Computed properties of ScNaTe2 (P-421m)

ScNaTe2 was derived from ScAgTe2 (P-421m; itself a constructed crystal) by replacing Ag by Na.

How was it computed?
HSE06: hybrid DFT (our DFT code), gave the structure
G0W0@r2SCAN: many-body GW (VASP), at the HSE06 geometry
r2SCAN: meta-GGA DFT (our DFT code), relaxed for itself

Computing times, on virtual CPUs of a shared AMD EPYC server
Method | k-points | One run
HSE06 (our DFT code) | 4×4×6 | 57 s on 4 CPUs
r2SCAN (our DFT code) | 4×4×6 | 42 s on 1 CPU
rSCAN (GPAW) | 4×4×6 | not given
MS-B86bl (VASP) | 4×4×6 | not given
DD-r2SCANH (VASP) | 2×2×3 | not given
G0W0@r2SCAN (VASP) | 2×2×4 | not given
evGW@r2SCAN (VASP) | 2×2×3 | not given
One run is the wall time to compute the 8-atom cell from scratch, at fixed geometry with those k-points, plus any analysis of its bands, orbitals and charges, which differs between methods. One run of DD-r2SCANH (VASP) leaves out the run for its permittivity.

The cell's proportions changed by 24% as it relaxed. A machine-learned potential finds that this structure, once disturbed, distorts and gains at least 42 meV per atom. The G0W0@r2SCAN gap is rough, as its basis and k-mesh aren't fully converged. Spin-orbit coupling is left out of the properties listed below, though the crystal holds Te.

Where are the atoms?
data_ScNaTe2
_symmetry_space_group_name_H-M 'P-421m'
_symmetry_Int_Tables_number 113
_cell_length_a 7.473
_cell_length_b 7.473
_cell_length_c 4.146
_cell_angle_alpha 90
_cell_angle_beta 90
_cell_angle_gamma 90
loop_
_atom_site_label
_atom_site_fract_x
_atom_site_fract_y
_atom_site_fract_z
Sc1 0.5 0 0.2262
Na1 0 0 0
Te1 0.1924 0.6924 0.2828

What does the calculation predict?
Band gap (eV): HSE06 gives 1.34, G0W0@r2SCAN gives 1.75, r2SCAN gives 0.92
Formation energy (eV/atom): HSE06 gives −1.246, r2SCAN gives −1.268
Volume per atom (Å³): HSE06 gives 28.94, r2SCAN gives 29.10
Harmonic-mean electron mass (m_e): r2SCAN gives 0.694
Harmonic-mean hole mass (m_e): r2SCAN gives 0.37

evGW@r2SCAN tends to overestimate gaps. The self-consistent evGW@r2SCAN in the program VASP gives a band gap of 2.23 eV.

What is known of its stability?
At 0 K, HSE06 finds it unstable, with imaginary vibration at the zone centre (down to 58i cm⁻¹).